Computed properties of La2CuGeAl6 (P4mm)

This crystal was built from La2CuGaAl6 (P4mm; itself a constructed crystal) by replacing Ga by Ge.

How was it computed?
Structure relaxed by r2SCAN in our DFT code. Relaxed separately: PBEsol (our DFT code).

Computing times, on virtual CPUs of a shared AMD EPYC server
Method | k-points | One run
r2SCAN (our DFT code) | 7×7×3 | 59 s on 1 CPU
PBEsol (our DFT code) | 7×7×3 | 22 s on 1 CPU
LAK (VASP) | 7×7×3 | not given
HISS (our DFT code) | 7×7×3 | 88 s on 4 CPUs
HSE06 (our DFT code) | 7×7×3 | 73 s on 4 CPUs
One run is the wall time to compute the 10-atom cell from scratch, at fixed geometry with those k-points, plus any analysis of its bands, orbitals and charges, which differs between methods.

The resistivity is only the part that phonons cause in a perfect, ordered crystal, by the Boltzmann equation with harmonic phonons and no thermal expansion. In tests, half of 74 compounds measured 1.1 to 2 times r2SCAN's value, or 1.2 to 2.1 times PBEsol's, in part from their defects. A quarter measured more, carbides often several times as much, and a few about a third less than was computed. The mean over directions is the inverse of the mean conductivity, and is near a polycrystal's value.

What does the calculation predict?
Property | Method and value
Formation energy (eV/atom) | r2SCAN gives −0.472, PBEsol gives −0.442
Volume per atom (Å³) | r2SCAN gives 20.17, PBEsol gives 19.74
Resistivity from phonons at 300 K (mean over directions), in μΩ cm | r2SCAN gives 38.5, PBEsol gives 28.9
Bulk modulus (GPa) | PBEsol gives 81

It has no band gap in r2SCAN. It has none in HISS or HSE06 either.

What is known of its stability?
At 0 K, r2SCAN finds no imaginary vibration in a supercell of 180 atoms.

Where are the atoms?
data_La2CuGeAl6
_symmetry_space_group_name_H-M 'P4mm'
_symmetry_Int_Tables_number 99
_cell_length_a 4.27
_cell_length_b 4.27
_cell_length_c 11.063
_cell_angle_alpha 90
_cell_angle_beta 90
_cell_angle_gamma 90
loop_
_atom_site_label
_atom_site_fract_x
_atom_site_fract_y
_atom_site_fract_z
Al1 0 0 0.5955
Al2 0.5 0.5 0.1162
Al3 0 0.5 0.2591
Al4 0 0.5 0.7388
Cu1 0 0 0.3751
Ge1 0.5 0.5 0.8834
La1 0 0 0.0025
La2 0.5 0.5 0.493